Ag2LiRhH6 (P-3m1)

This crystal was modelled from Na2LiRhH6 (P-3m1; itself a constructed crystal) by replacing Na by Ag.

How was it computed?
Structure relaxed by r2SCAN in our DFT code. Also run on that structure: the hybrid HSE06 (our DFT code). Relaxed separately: PBEsol (VASP).

Computing times, on virtual CPUs of a shared AMD EPYC server
Method | k-points | One run
r2SCAN (our DFT code) | 5×5×5 | 17 s on 1 CPU
PBEsol (VASP) | 5×5×5 | not given
r2SCAN+D3(BJ)-ATM (our DFT code) | 5×5×5 | 8.4 s on 1 CPU
HSE12s (our DFT code) | 3×3×3 | 27 s on 1 CPU
HSE06 (our DFT code) | 3×3×3 | 38 s on 1 CPU
PBEsol+DMFT (w2dynamics) | 10×10×8 | not given
One run is the wall time to compute the 10-atom cell from scratch, at fixed geometry with those k-points, plus any analysis of its bands, orbitals and charges, which differs between methods. DMFT's k-points and times are for primitive cells, which can have fewer atoms, and one run covers its bands and all the iterations of its loop.

An atom moved by 1.0 Å as the cell relaxed, so its bonds may not be those that it was built with. A machine-learned potential finds that this structure, once disturbed, distorts and gains at least 15 meV per atom.

Where are the atoms?
The crystal is trigonal (P-3m1). Its primitive cell in extended XYZ format, in Å:
10
Lattice="2.5814 -4.471 0 2.5814 4.471 0 0 0 5.2199" pbc="T T T"
H 2.581 3.197 3.691
H 2.581 -3.197 1.529
H 1.103 0.637 3.691
H 4.059 -0.637 1.529
H 4.059 0.637 3.691
H 1.103 -0.637 1.529
Li 0 0 0
Ag 2.581 1.49 2.872
Ag 2.581 -1.49 2.348
Rh 0 0 2.61

What does the calculation predict?
Band gap (eV): r2SCAN gives 1.10, HSE06 gives 1.81, PBEsol gives 0.62
Formation energy (eV/atom): r2SCAN gives −0.081, PBEsol gives −0.090
Volume per atom (Å³): r2SCAN gives 12.05, PBEsol gives 11.73
Mean static permittivity: r2SCAN gives 10.6, PBEsol gives 11.9
Bulk modulus (GPa): PBEsol gives 42

In r2SCAN the gap is indirect; the valence edge is mainly H s and Ag d; the conduction edge is mainly H s and Rh d. Dynamical mean-field theory (PBEsol+DMFT in w2dynamics; U = 4.5 eV and J = 0.67 eV on Rh d) describes the paramagnet at 600 K. Such results depend on U and J, and a gap is typically 0.6 eV off. The paramagnet is an insulator, whose states are 5% Rh d just below the gap and 27% just above. It has a gap of about 0.7 eV and no large unscreened d moment.

What is known of its stability?
At 0 K, r2SCAN finds it unstable, with imaginary vibration at the zone centre (down to 333i cm⁻¹).